Relaxed point defects in BaCa2Te3 (P-3m1)

Each is one defect in a periodic cell, named by the atoms that it adds and removes. Nearby atoms may have rearranged, and its site needn't be the most stable one. Unless it was free, the lattice is the bulk crystal's, which may come from another functional.

Te in place of one Ca atom (Ba14Ca27Te43, charge -1, atomic moments summing to 0.6 μB), relaxed in r2SCAN+rVV10:
84
Lattice="9.275 8.0324 0 -2.3187 12.0485 0 0 0 22.8577" pbc="T T T"
Te 2.306 4.023 0.007
Te -0.009 8.044 0.004
Te 4.622 8.038 0.008
Te 9.269 8.04 0.006
Te 2.307 12.062 0.003
Te 6.945 12.058 0.008
Te 4.632 16.077 0.007
Ba -0.001 2.685 2.162
Ba 2.313 6.7 2.16
Ba 6.958 6.701 2.162
Ba 0.002 10.728 2.158
Ba 4.638 10.718 2.158
Ba 2.322 14.738 2.162
Ba 6.962 14.737 2.163
Te 0.011 5.353 4.33
Te 4.641 5.368 4.319
Te 2.324 9.384 4.313
Te 6.97 9.374 4.322
Te 0.012 13.406 4.33
Te 4.656 13.39 4.317
Te 6.984 17.421 4.319
Ca 2.325 4.037 6.109
Ca 0.033 8.037 6.087
Ca 4.64 8.042 6.091
Ca 6.977 12.016 6.094
Ca -2.285 12.074 6.097
Ca 2.34 12.055 6.082
Ca 4.671 16.084 6.057
Te 7.009 6.729 7.816
Te 4.636 10.706 7.847
Te 6.984 14.675 7.804
Te 2.373 14.762 7.822
Te 0.031 2.667 7.92
Te 2.325 6.706 7.863
Te 0.018 10.727 7.87
Ca 6.987 17.243 9.546
Ca 4.773 5.445 9.588
Ca 0.139 13.445 9.629
Ca -0.012 5.332 9.746
Ca 2.323 9.372 9.669
Ca 6.924 9.439 9.737
Ca 4.643 13.397 9.665
Te 2.544 4.347 11.393
Te -0.01 8.064 11.431
Te 4.584 8.055 11.444
Te 2.336 12.045 11.434
Te 6.873 12.11 11.407
Te 4.633 16.071 11.432
Te 6.576 19.629 11.425
Te 0.875 1.97 12.2
Ca 4.685 10.726 13.227
Ca -0.056 10.768 13.198
Ca 2.299 14.724 13.213
Ca 6.962 14.71 13.223
Ca 2.25 6.785 13.306
Ca 6.738 6.646 13.376
Te -0.026 5.437 15.018
Te 6.853 9.325 15.036
Te 2.281 9.431 15.009
Te 4.621 13.414 15.009
Te 6.904 17.417 15.017
Te 4.53 5.309 15.083
Te 0.058 13.355 15.11
Ca 9.197 8.062 16.726
Ca 6.977 12.032 16.689
Ca 2.192 4.032 16.757
Ca -0.043 8.05 16.763
Ca 4.591 8.053 16.792
Ca 2.359 12.036 16.806
Ca 4.611 16.063 16.793
Te -0.032 10.734 18.542
Te 2.278 14.736 18.547
Te 6.923 14.723 18.55
Te -0.049 2.675 18.555
Te 2.282 6.707 18.569
Te 6.927 6.693 18.561
Te 4.637 10.724 18.57
Ba -0.028 5.361 20.694
Ba 4.613 5.36 20.694
Ba 2.294 9.388 20.69
Ba 6.937 9.369 20.705
Ba -0.025 13.401 20.687
Ba 4.616 13.405 20.694
Ba 6.944 17.412 20.684

Ba in place of one Te atom (Ba15Ca28Te41, charge +2, atomic moments summing to 0.7 μB), relaxed in r2SCAN+rVV10:
84
Lattice="9.275 8.0324 0 -2.3187 12.0485 0 0 0 22.8577" pbc="T T T"
Te -0.004 8.036 0.017
Te 4.626 8.003 0.016
Te 2.342 12.053 0.006
Te 4.648 16.058 0.004
Ba 0.004 2.673 2.139
Ba 7.043 6.743 2.056
Ba 0.039 10.743 2.136
Ba 4.648 10.662 2.146
Ba 6.969 14.593 2.056
Ba 2.229 14.776 2.059
Ba 2.276 6.693 2.168
Te 4.802 5.477 4.231
Te 4.442 13.462 4.207
Te 7.006 17.163 4.176
Te 2.313 9.375 4.349
Te 7.065 9.441 4.488
Te -0.106 13.46 4.512
Te 0.021 5.185 4.562
Ca 6.98 19.581 5.84
Ca 6.541 12.291 5.925
Ca 2.745 4.218 5.975
Ca 0.049 7.978 6.098
Ca 4.662 8.098 6.077
Ca 2.263 12.048 6.094
Ca 4.669 16.086 6.061
Ba -0.117 2.519 7.46
Te 2.38 6.709 7.882
Te 6.989 6.792 7.872
Te -0.029 10.714 7.875
Te 4.63 10.726 7.895
Te 2.423 14.744 7.865
Te 6.956 14.768 7.864
Ca 4.655 5.332 9.677
Ca 2.299 9.378 9.671
Ca 4.69 13.412 9.681
Ca 6.934 17.433 9.673
Ca 0.02 5.632 9.751
Ca 0.325 13.283 9.768
Ca 6.579 9.218 9.902
Te -0.009 0.133 11.247
Te 2.279 3.984 11.323
Te 7.027 12.006 11.314
Te 4.647 16.077 11.433
Te 4.489 7.939 11.543
Te -0.016 8.137 11.483
Te 2.441 12.004 11.497
Ca 0.012 2.68 13.198
Ca 6.968 6.685 13.236
Ca 2.325 14.744 13.236
Ca 6.948 14.722 13.226
Ca 2.245 6.647 13.291
Ca 4.68 10.691 13.292
Ca -0.001 10.764 13.252
Te -0.034 5.333 14.981
Te 4.627 5.349 14.968
Te 2.312 9.369 14.981
Te 6.984 9.355 14.969
Te 0.002 13.405 14.968
Te 4.651 13.383 14.965
Te 6.963 17.42 14.953
Ca 2.318 4.018 16.774
Ca -0.001 8.038 16.768
Ca 4.631 8.024 16.766
Ca -2.306 12.043 16.774
Ca 2.328 12.04 16.766
Ca 6.949 12.036 16.778
Ca 4.638 16.064 16.75
Te 0.002 2.669 18.507
Te 2.309 6.693 18.513
Te 6.957 6.676 18.494
Te 0.014 10.711 18.515
Te 4.64 10.693 18.514
Te 2.334 14.724 18.492
Te 6.947 14.734 18.492
Ba 4.639 5.346 20.668
Ba -0.029 5.362 20.656
Ba 6.961 9.33 20.659
Ba 2.322 9.365 20.69
Ba 0.029 13.405 20.657
Ba 4.642 13.383 20.664
Ba 6.963 17.403 20.67
Te 2.262 4.056 22.831
Te 6.951 11.97 22.826
Te -2.254 12.076 22.831

Ba in place of one Te atom (Ba15Ca28Te41, charge +4), relaxed in r2SCAN+rVV10:
84
Lattice="9.275 8.0324 0 -2.3187 12.0485 0 0 0 22.8577" pbc="T T T"
Ba 7.035 6.738 2.025
Ba 6.966 14.637 2.03
Ba 2.247 14.759 2.024
Ba 0.001 2.669 2.087
Ba 2.295 6.697 2.096
Ba 0.024 10.72 2.095
Ba 4.644 10.675 2.098
Te 4.788 5.45 4.221
Te 4.479 13.45 4.222
Te 6.973 17.226 4.229
Te 2.32 9.356 4.334
Te 7.039 9.416 4.444
Te -0.087 13.424 4.448
Te 0.009 5.242 4.452
Ca 2.63 4.173 5.799
Ca 6.657 12.212 5.806
Ca 6.951 19.733 5.819
Ca 0.03 7.996 6.017
Ca 4.645 8.059 6.017
Ca 2.282 12.025 6.017
Ca 4.64 16.053 6.024
Te 6.963 6.744 7.847
Te 2.264 6.6 7.869
Te 4.708 10.697 7.862
Te -0.03 10.758 7.864
Te 2.244 14.694 7.851
Te 7.02 14.659 7.852
Ba 0.034 2.756 8.615
Ca 4.614 5.282 9.64
Ca 4.706 13.398 9.639
Ca 6.913 17.46 9.639
Ca 2.323 9.367 9.651
Ca -0.002 5.994 9.945
Ca 6.437 9.062 9.901
Ca 0.528 13.064 9.915
Te -0.005 0.203 11.149
Te 2.162 3.919 11.185
Te 7.13 11.962 11.164
Te 4.647 16.069 11.393
Te 4.398 7.853 11.573
Te -0.032 8.355 11.59
Te 2.606 11.932 11.578
Ca 0 2.675 13.248
Ca 6.919 6.637 13.283
Ca 2.398 14.725 13.283
Ca 6.927 14.797 13.289
Ca 2.209 6.69 13.404
Ca 4.708 10.614 13.403
Ca 0.058 10.825 13.413
Te -0.069 5.334 14.956
Te 4.603 5.33 14.962
Te 7.016 9.32 14.961
Te 4.689 13.371 14.962
Te 0.023 13.47 14.962
Te 6.955 17.458 14.961
Te 2.329 9.374 15.05
Ca 2.308 4.035 16.814
Ca -0.018 8.039 16.813
Ca 4.648 8.009 16.818
Ca 6.957 12.03 16.812
Ca -2.297 12.056 16.814
Ca 2.344 12.068 16.816
Ca 4.642 16.067 16.792
Te 0.005 2.679 18.5
Te 2.304 6.698 18.504
Te 6.966 6.679 18.493
Te 0.017 10.721 18.499
Te 4.649 10.695 18.502
Te 2.333 14.738 18.49
Te 6.947 14.728 18.488
Ba -0.023 5.359 20.659
Ba 4.633 5.356 20.664
Ba 6.969 9.344 20.658
Ba 2.324 9.371 20.674
Ba 0.023 13.406 20.656
Ba 4.643 13.377 20.664
Ba 6.969 17.406 20.663
Te 2.275 4.047 22.819
Te -0.003 8.036 22.847
Te 4.635 8.018 22.849
Te 2.333 12.046 22.848
Te 6.951 11.99 22.822
Te -2.261 12.067 22.815
Te 4.643 16.061 22.838

Ba in place of one Te atom (Ba15Ca28Te41, charge -2), relaxed in r2SCAN+rVV10:
84
Lattice="9.275 8.0324 0 -2.3187 12.0485 0 0 0 22.8577" pbc="T T T"
Ba 9.272 8.03 -0.002
Te -0.032 8.076 0.001
Te 2.292 12.056 0.007
Te 4.665 16.119 0.023
Ba 2.304 6.684 2.104
Ba 4.648 10.691 2.137
Ba 2.3 14.733 2.132
Ba 6.97 14.715 2.133
Ba -0.007 2.585 2.184
Ba 6.969 6.727 2.211
Ba -0.029 10.732 2.196
Te 0.004 5.324 4.329
Te 4.631 5.366 4.345
Te 2.304 9.361 4.335
Te 4.63 13.382 4.322
Te 6.922 9.385 4.404
Te 0.03 13.402 4.395
Te 6.95 17.368 4.368
Ca 2.319 4.015 6.073
Ca -0.005 8.013 6.061
Ca 4.625 8.04 6.076
Ca -2.317 12.047 6.054
Ca 2.322 12.047 6.064
Ca 6.951 12.055 6.065
Ca 4.631 16.057 6.063
Te -0.006 2.676 7.881
Te 2.313 6.692 7.885
Te 6.954 6.689 7.879
Te -0.002 10.702 7.877
Te 4.629 10.717 7.89
Te 2.326 14.724 7.889
Te 6.95 14.72 7.886
Ca -0.005 5.352 9.642
Ca 4.639 5.352 9.641
Ca 2.316 9.374 9.642
Ca 6.953 9.37 9.638
Ca -0.002 13.385 9.637
Ca 4.635 13.387 9.649
Ca 6.954 17.403 9.64
Te 2.316 4.013 11.424
Te -0.004 8.034 11.424
Te 4.639 8.031 11.423
Te 9.273 8.031 11.429
Te 2.313 12.048 11.433
Te 6.956 12.045 11.433
Te 4.638 16.067 11.433
Ca -0.001 2.676 13.217
Ca 2.318 6.692 13.208
Ca 6.954 6.695 13.219
Ca -0.002 10.709 13.219
Ca 4.636 10.705 13.216
Ca 2.314 14.727 13.216
Ca 6.957 14.727 13.216
Te 0.003 5.359 14.97
Te 4.626 5.354 14.965
Te 2.322 9.361 14.967
Te 6.954 9.376 14.98
Te -0.002 13.39 14.978
Te 4.638 13.387 14.971
Te 6.955 17.403 14.975
Ca 2.321 4.022 16.794
Ca -0.001 8.024 16.791
Ca 4.629 8.032 16.792
Ca 9.268 8.032 16.802
Ca 2.326 12.039 16.78
Ca 6.958 12.065 16.794
Ca 4.63 16.063 16.783
Te 0.001 2.71 18.487
Te 2.319 6.696 18.535
Te 6.921 6.677 18.46
Te 0.028 10.694 18.451
Te 4.648 10.719 18.52
Te 2.319 14.712 18.512
Te 6.943 14.753 18.524
Ba -0.019 13.351 20.646
Ba 4.65 5.345 20.724
Ba -0.019 5.363 20.723
Ba 6.98 9.348 20.659
Ba 2.302 9.388 20.718
Ba 6.959 17.492 20.671
Ba 4.646 13.395 20.752
Te 2.286 3.959 22.835
Te 4.658 8.024 22.847
Te 6.981 12.002 22.855

Ba in place of one Te atom (Ba15Ca28Te41, charge +3, atomic moments summing to 0.3 μB), relaxed in r2SCAN+rVV10:
84
Lattice="9.275 8.0324 0 -2.3187 12.0485 0 0 0 22.8577" pbc="T T T"
Te -0.003 8.012 0.002
Ba 7.054 6.701 2.035
Ba 2.269 14.732 1.992
Ba -0.005 2.629 2.097
Ba 2.302 6.659 2.106
Ba 0.021 10.684 2.11
Ba 4.615 10.651 2.081
Ba 6.967 14.675 2.101
Te 4.807 5.406 4.195
Te 4.465 13.423 4.215
Te 2.319 9.297 4.335
Te 6.983 17.313 4.318
Te 6.979 9.342 4.367
Te -0.029 13.36 4.355
Te 0.004 5.143 4.536
Ca 2.709 4.052 5.753
Ca 6.582 12.083 5.77
Ca 0.017 7.956 6.048
Ca 4.642 7.989 6.033
Ca 2.271 11.969 6.033
Ca 4.671 16.015 6.039
Ca 6.96 19.924 6.039
Te 6.922 6.601 7.843
Te 2.252 14.656 7.847
Te 2.222 6.497 7.896
Te 0.023 10.601 7.864
Te 4.699 10.653 7.859
Te 7.056 14.539 7.885
Ba 0.031 3.49 8.329
Ca 4.62 5.264 9.655
Ca 2.348 9.368 9.668
Ca 4.667 13.365 9.656
Ca 6.923 17.436 9.659
Ca 6.674 9.062 9.766
Ca 0.285 13.062 9.778
Ca -0.002 6.041 10.16
Te 2.178 3.93 11.233
Te 7.099 11.982 11.221
Te -0.009 0.096 11.296
Te 4.648 16.048 11.405
Te 4.511 7.922 11.492
Te 2.472 11.997 11.515
Te -0.01 8.428 11.668
Ca -0.008 2.676 13.232
Ca 6.959 6.68 13.245
Ca 2.345 14.743 13.243
Ca 4.696 10.669 13.292
Ca 6.912 14.802 13.307
Ca 2.296 6.734 13.369
Ca 0.012 10.909 13.41
Te -0.032 5.37 14.94
Te 4.629 5.354 14.961
Te 2.338 9.415 15.023
Te 6.981 9.36 14.964
Te 4.656 13.384 14.958
Te 0.012 13.504 15.011
Te 6.947 17.466 14.993
Ca -0.001 0.027 16.809
Ca 2.312 4.062 16.805
Ca 4.647 8.039 16.797
Ca -0.002 8.053 16.787
Ca 6.956 12.047 16.782
Ca 2.345 12.073 16.807
Ca 4.639 16.08 16.783
Te -0.007 2.695 18.506
Te 2.313 6.705 18.509
Te 6.958 6.694 18.508
Te 0.012 10.723 18.497
Te 4.652 10.705 18.514
Te 2.336 14.744 18.495
Te 6.953 14.732 18.482
Ba 0.019 13.399 20.643
Ba 4.643 5.346 20.675
Ba -0.026 5.362 20.664
Ba 2.323 9.359 20.678
Ba 6.96 9.354 20.682
Ba 4.649 13.378 20.667
Ba 6.973 17.396 20.66
Te 2.271 4.022 22.813
Te -2.26 12.048 22.805
Te 2.32 12.026 22.822
Te 4.669 16.04 22.834
Te 4.634 7.988 22.855
Te 6.952 12.015 22.855

Ca in place of one Te atom (Ba14Ca29Te41, charge +2), relaxed in r2SCAN+rVV10:
84
Lattice="9.275 8.0324 0 -2.3187 12.0485 0 0 0 22.8577" pbc="T T T"
Ba 0.003 2.675 2.128
Ba 2.317 6.687 2.121
Ba 6.963 6.695 2.118
Ba 0.005 10.716 2.116
Ba 4.652 10.703 2.12
Ba 2.322 14.726 2.117
Ba 6.964 14.716 2.117
Te 0.004 5.33 4.345
Te 4.645 5.359 4.305
Te 2.323 9.374 4.287
Te 6.981 9.383 4.345
Te -0.017 13.398 4.339
Te 4.638 13.385 4.304
Te 6.967 17.4 4.302
Ca 2.361 4.033 6.014
Ca 0.022 8.035 5.996
Ca 4.63 8.046 5.996
Ca 2.312 12.038 5.998
Ca 6.926 12.071 6.017
Ca 4.645 16.067 6.003
Ca 6.958 20.037 6.013
Te 2.332 6.712 7.838
Te 6.923 6.688 7.825
Te 0.003 10.685 7.84
Te 4.606 10.709 7.836
Te 2.358 14.714 7.828
Te 6.968 14.776 7.823
Ca 0.006 2.672 9.191
Ca 4.618 5.298 9.604
Ca 2.314 9.373 9.629
Ca 4.711 13.404 9.596
Ca 6.909 17.459 9.606
Ca -0.002 5.93 9.713
Ca 6.452 9.094 9.717
Ca 0.507 13.102 9.713
Te -0.004 0.153 11.23
Te 2.191 3.929 11.224
Te 7.092 11.977 11.23
Te 4.64 16.068 11.403
Te 4.463 7.897 11.533
Te -0.032 8.247 11.532
Te 2.532 11.973 11.53
Ca 6.944 6.663 13.225
Ca 2.355 14.731 13.225
Ca 6.937 14.752 13.226
Ca 0.003 2.675 13.251
Ca 2.228 6.665 13.303
Ca 4.708 10.646 13.304
Ca 0.026 10.8 13.302
Te 4.617 5.335 14.95
Te 6.957 17.432 14.949
Te -0.044 5.339 14.964
Te 6.992 9.335 14.965
Te 2.323 9.367 14.989
Te 0.018 13.43 14.964
Te 4.669 13.375 14.952
Ca 2.319 4.021 16.795
Ca -0.005 8.036 16.785
Ca 4.637 8.014 16.786
Ca -2.305 12.043 16.795
Ca 2.337 12.045 16.786
Ca 6.956 12.034 16.795
Ca 4.642 16.062 16.775
Te 0.007 2.669 18.505
Te 2.316 6.688 18.505
Te 6.959 6.683 18.496
Te 0.011 10.708 18.501
Te 4.645 10.696 18.503
Te 2.33 14.721 18.495
Te 6.957 14.721 18.493
Ba 4.652 5.344 20.69
Ba -0.004 5.353 20.683
Ba 2.325 9.367 20.688
Ba 6.959 9.358 20.682
Ba 0.013 13.386 20.683
Ba 4.646 13.391 20.688
Ba 6.953 17.394 20.686
Te 0.006 0.004 22.834
Te 2.314 4.014 22.837
Te 0.004 8.032 22.836
Te 4.639 8.028 22.838
Te 2.328 12.044 22.838
Te 6.965 12.038 22.835
Te 4.647 16.061 22.846

Ca in place of one Te atom (Ba14Ca29Te41, charge +4), relaxed in r2SCAN+rVV10:
84
Lattice="9.275 8.0324 0 -2.3187 12.0485 0 0 0 22.8577" pbc="T T T"
Ba 7.011 6.729 2.039
Ba 2.269 14.75 2.039
Ba 6.969 14.665 2.039
Ba 0.004 2.677 2.082
Ba 2.302 6.698 2.082
Ba 0.019 10.727 2.08
Ba 4.649 10.688 2.08
Te 4.74 5.424 4.232
Te 4.533 13.43 4.233
Te 6.974 17.285 4.234
Te 2.324 9.372 4.295
Te 0.008 5.277 4.41
Te 7.027 9.413 4.406
Te -0.066 13.425 4.409
Ca 6.957 19.82 5.848
Ca 2.551 4.147 5.851
Ca 6.736 12.178 5.851
Ca 0.036 8.018 5.974
Ca 4.638 8.066 5.973
Ca 2.293 12.03 5.977
Ca 4.642 16.062 5.978
Te 2.32 6.67 7.838
Te 6.952 6.722 7.816
Te -0.022 10.727 7.84
Te 4.659 10.715 7.837
Te 2.305 14.708 7.82
Te 6.992 14.716 7.818
Ca -0.005 2.663 9.56
Ca 4.636 5.289 9.598
Ca 2.319 9.372 9.633
Ca 4.699 13.417 9.593
Ca 6.905 17.439 9.598
Ca 0.01 6.026 9.782
Ca 6.364 9.03 9.784
Ca 0.587 13.046 9.785
Te -0.013 0.159 11.196
Te 2.176 3.912 11.182
Te 7.106 11.965 11.189
Te 4.646 16.07 11.383
Te 4.405 7.852 11.564
Te -0.036 8.313 11.56
Te 2.597 11.946 11.558
Ca 6.901 6.627 13.283
Ca 2.413 14.708 13.281
Ca 6.932 14.811 13.283
Ca 0 2.67 13.362
Ca 2.202 6.705 13.395
Ca 4.691 10.604 13.391
Ca 0.072 10.801 13.392
Te -0.067 5.345 14.965
Te 4.591 5.317 14.952
Te 6.997 9.31 14.97
Te 2.324 9.369 15.045
Te 0.037 13.449 14.964
Te 4.698 13.364 14.952
Te 6.956 17.461 14.953
Ca 2.315 4.028 16.822
Ca -0.022 8.044 16.823
Ca 4.639 8 16.824
Ca -2.299 12.046 16.823
Ca 6.951 12.033 16.822
Ca 2.349 12.06 16.822
Ca 4.642 16.065 16.794
Te 0.004 2.676 18.49
Te 2.303 6.693 18.5
Te 6.963 6.679 18.486
Te 0.016 10.721 18.497
Te 4.648 10.692 18.497
Te 2.335 14.733 18.483
Te 6.946 14.727 18.485
Ba -0.021 5.363 20.656
Ba 4.64 5.354 20.661
Ba 6.966 9.346 20.655
Ba 2.322 9.371 20.672
Ba 0.022 13.4 20.654
Ba 4.643 13.384 20.662
Ba 6.966 17.403 20.662
Te 2.289 4.04 22.809
Te -0.001 8.037 22.837
Te 4.639 8.021 22.835
Te 6.955 12.007 22.809
Te -2.279 12.065 22.81
Te 2.334 12.052 22.835
Te 4.643 16.064 22.835

Ca in place of one Te atom (Ba14Ca29Te41, charge +3, atomic moments summing to 0.2 μB), relaxed in r2SCAN+rVV10:
84
Lattice="9.275 8.0324 0 -2.3187 12.0485 0 0 0 22.8577" pbc="T T T"
Ba 0.004 2.677 2.102
Ba 2.309 6.69 2.098
Ba 6.983 6.713 2.083
Ba 0.009 10.724 2.095
Ba 4.652 10.698 2.096
Ba 2.298 14.732 2.086
Ba 6.967 14.698 2.085
Te 4.672 5.38 4.274
Te 2.323 9.373 4.28
Te 4.609 13.396 4.275
Te 6.968 17.37 4.273
Te 0.006 5.313 4.354
Te 6.998 9.394 4.354
Te -0.034 13.407 4.356
Ca 2.425 4.074 5.946
Ca 6.865 12.106 5.949
Ca 6.959 19.966 5.948
Ca 0.027 8.029 5.972
Ca 4.635 8.055 5.973
Ca 2.307 12.033 5.976
Ca 4.644 16.065 5.979
Te 2.332 6.698 7.83
Te 6.936 6.697 7.814
Te -0.002 10.695 7.834
Te 4.626 10.712 7.83
Te 2.338 14.711 7.816
Te 6.976 14.752 7.813
Ca 0.005 2.672 9.459
Ca 4.63 5.291 9.595
Ca 2.32 9.371 9.628
Ca 4.706 13.411 9.59
Ca 6.906 17.448 9.596
Ca 0.004 5.986 9.724
Ca 6.406 9.057 9.726
Ca 0.553 13.069 9.725
Te -0.007 0.152 11.217
Te 2.191 3.924 11.215
Te 7.099 11.973 11.213
Te 4.645 16.067 11.396
Te 4.442 7.878 11.544
Te -0.033 8.274 11.544
Te 2.559 11.961 11.54
Ca 0.002 2.672 13.324
Ca 6.921 6.643 13.26
Ca 2.218 6.687 13.349
Ca 4.697 10.623 13.35
Ca 0.048 10.799 13.348
Ca 2.386 14.718 13.259
Ca 6.935 14.782 13.26
Te -0.054 5.344 14.97
Te 4.603 5.328 14.955
Te 6.993 9.322 14.973
Te 2.322 9.368 15.023
Te 0.027 13.436 14.969
Te 4.683 13.366 14.957
Te 6.957 17.446 14.955
Ca 2.317 4.025 16.811
Ca -0.015 8.04 16.808
Ca 4.636 8.007 16.81
Ca -2.302 12.043 16.812
Ca 6.951 12.034 16.811
Ca 2.341 12.053 16.807
Ca 4.64 16.062 16.784
Te 0.004 2.674 18.496
Te 2.307 6.691 18.503
Te 6.961 6.679 18.491
Te 0.012 10.713 18.498
Te 4.645 10.696 18.5
Te 2.331 14.727 18.491
Te 6.95 14.725 18.49
Ba -0.007 5.356 20.67
Ba 4.636 5.352 20.674
Ba 2.322 9.369 20.68
Ba 6.961 9.356 20.668
Ba 0.013 13.392 20.668
Ba 4.643 13.381 20.674
Ba 6.964 17.404 20.673
Te 2.306 4.023 22.826
Te -0.003 8.034 22.838
Te 4.639 8.024 22.837
Te 6.961 12.027 22.821
Te -2.297 12.058 22.819
Te 2.329 12.051 22.837
Te 4.641 16.063 22.839

Te in place of one Ca atom (Ba32Ca63Te97, charge +2), relaxed in r2SCAN+rVV10:
192
Lattice="18.5499 0 0 9.275 16.0647 0 0 0 22.8577" pbc="T T T"
Te 9.274 -0.001 0.001
Te 16.23 12.047 0.001
Te 20.868 12.047 0.002
Ba 4.638 2.678 2.158
Ba 9.274 2.678 2.157
Ba 13.909 2.677 2.158
Ba 18.549 2.677 2.158
Ba 6.953 6.691 2.15
Ba 11.594 6.692 2.15
Ba 16.228 6.694 2.158
Ba 20.869 6.694 2.158
Ba 9.274 10.71 2.15
Ba 13.91 10.708 2.157
Ba 18.549 10.71 2.168
Ba 23.188 10.708 2.157
Ba 11.592 14.723 2.158
Ba 16.231 14.725 2.168
Ba 20.867 14.724 2.168
Ba 25.505 14.723 2.158
Te 2.321 1.336 4.337
Te 6.953 1.34 4.342
Te 11.595 1.34 4.342
Te 16.227 1.336 4.337
Te 4.637 5.355 4.333
Te 9.274 5.355 4.326
Te 13.91 5.355 4.333
Te 18.549 5.358 4.337
Te 6.956 9.37 4.326
Te 11.592 9.37 4.326
Te 16.23 9.368 4.343
Te 20.868 9.368 4.342
Te 9.274 13.385 4.333
Te 13.91 13.387 4.342
Te 18.549 13.387 4.342
Te 23.188 13.387 4.342
Ca -0.001 -0.001 6.073
Ca 4.637 -0.001 6.086
Ca 9.274 0 6.089
Ca 13.911 -0.001 6.086
Ca 2.317 4.015 6.073
Ca 6.963 4.016 6.072
Ca 11.584 4.016 6.072
Ca 16.23 4.015 6.073
Ca 4.641 8.038 6.072
Ca 9.274 8.032 6.053
Ca 13.906 8.038 6.072
Ca 18.549 8.033 6.087
Ca 6.952 12.04 6.072
Ca 11.596 12.04 6.072
Ca 16.23 12.048 6.089
Ca 20.868 12.048 6.089
Te 6.973 6.703 7.849
Te 11.573 6.703 7.849
Te 9.273 10.687 7.849
Te 4.632 2.7 7.889
Te 9.274 2.684 7.876
Te 13.914 2.701 7.888
Te 18.548 2.676 7.874
Te 16.211 6.677 7.888
Te 20.885 6.677 7.889
Te 13.904 10.705 7.876
Te 18.549 10.702 7.878
Te 23.192 10.705 7.875
Te 11.57 14.716 7.888
Te 16.224 14.729 7.877
Te 20.874 14.729 7.877
Te 25.528 14.715 7.888
Ca 2.342 1.323 9.591
Ca 6.959 1.335 9.641
Ca 11.588 1.335 9.641
Ca 16.204 1.322 9.59
Ca 4.714 5.398 9.589
Ca 9.273 5.361 9.637
Ca 13.834 5.399 9.59
Ca 18.548 5.382 9.592
Ca 6.96 9.367 9.637
Ca 11.587 9.367 9.637
Ca 16.23 9.375 9.641
Ca 20.867 9.375 9.641
Ca 9.274 13.298 9.59
Ca 13.916 13.384 9.641
Ca 18.549 13.387 9.642
Ca 23.181 13.384 9.641
Te 4.621 0.007 11.43
Te 9.273 0.006 11.427
Te 13.925 0.007 11.43
Te 6.942 4.022 11.421
Te 11.604 4.022 11.42
Te 4.636 8.017 11.421
Te 9.274 8.032 11.424
Te 13.911 8.017 11.42
Te 18.548 8.014 11.431
Te 16.224 12.044 11.427
Te 20.873 12.043 11.427
Te 6.966 12.054 11.42
Te 11.58 12.055 11.421
Te 18.547 0.139 11.491
Te 16.35 3.943 11.491
Te 20.746 3.945 11.493
Ca 4.679 2.677 13.198
Ca 9.274 2.675 13.202
Ca 13.868 2.676 13.198
Te 18.549 2.677 13.201
Ca 6.96 6.696 13.208
Ca 11.587 6.696 13.208
Ca 16.208 6.727 13.197
Ca 20.889 6.729 13.198
Ca 9.274 10.703 13.209
Ca 13.912 10.709 13.201
Ca 18.548 10.715 13.194
Ca 23.185 10.709 13.201
Ca 11.612 14.689 13.198
Ca 16.236 14.721 13.194
Ca 20.861 14.721 13.193
Ca 25.484 14.687 13.198
Te 2.198 1.409 14.905
Te 16.349 1.407 14.903
Te 18.55 5.215 14.905
Te 6.939 1.329 14.98
Te 11.609 1.329 14.98
Te 4.621 5.345 14.97
Te 9.274 5.346 14.971
Te 13.927 5.345 14.969
Te 6.948 9.374 14.971
Te 11.6 9.374 14.971
Te 16.244 9.358 14.98
Te 20.853 9.359 14.98
Te 9.274 13.405 14.969
Te 13.908 13.404 14.98
Te 18.548 13.386 14.979
Te 23.187 13.405 14.98
Ca 2.343 4.029 16.804
Ca 6.961 4.019 16.761
Ca 11.587 4.019 16.761
Ca 16.206 4.029 16.804
Ca 4.643 8.034 16.761
Ca 9.274 8.031 16.758
Ca 13.905 8.034 16.761
Ca 18.548 8.115 16.809
Ca 6.956 12.041 16.761
Ca 11.591 12.041 16.762
Ca 16.233 12.049 16.767
Ca 20.863 12.049 16.767
Ca 9.274 16.036 16.804
Ca 13.985 16.02 16.81
Ca 23.113 16.021 16.811
Ca 18.549 16.059 16.767
Te 4.632 2.655 18.494
Te 9.274 2.674 18.508
Te 13.915 2.656 18.495
Te 18.549 2.677 18.507
Te 6.952 6.691 18.507
Te 11.596 6.691 18.506
Te 16.249 6.699 18.495
Te 20.847 6.699 18.494
Te 9.274 10.713 18.507
Te 13.914 10.71 18.509
Te 18.549 10.73 18.531
Te 23.184 10.71 18.509
Te 11.608 14.739 18.495
Te 16.25 14.714 18.531
Te 20.848 14.713 18.531
Te 25.489 14.739 18.494
Ba 2.317 1.338 20.706
Ba 6.962 1.338 20.702
Ba 11.585 1.339 20.702
Ba 16.23 1.338 20.706
Ba 4.635 5.353 20.687
Ba 9.274 5.353 20.689
Ba 13.912 5.353 20.688
Ba 18.549 5.354 20.706
Ba 6.954 9.37 20.689
Ba 11.593 9.37 20.689
Ba 16.225 9.375 20.702
Ba 20.872 9.375 20.702
Ba 9.274 13.387 20.688
Ba 13.914 13.38 20.702
Ba 18.549 13.386 20.724
Ba 23.184 13.38 20.702
Te 6.952 4.016 22.846
Te 11.596 4.016 22.846
Te 4.635 8.028 22.846
Te 9.273 8.031 22.847
Te 13.912 8.028 22.846
Te 6.958 12.05 22.846
Te 11.59 12.049 22.846
Te 2.321 4.017 22.851
Te 16.227 4.017 22.85
Te 18.548 8.036 22.852
Te 9.273 16.06 22.85
Te 13.914 16.062 22.852
Te 23.182 16.062 22.852
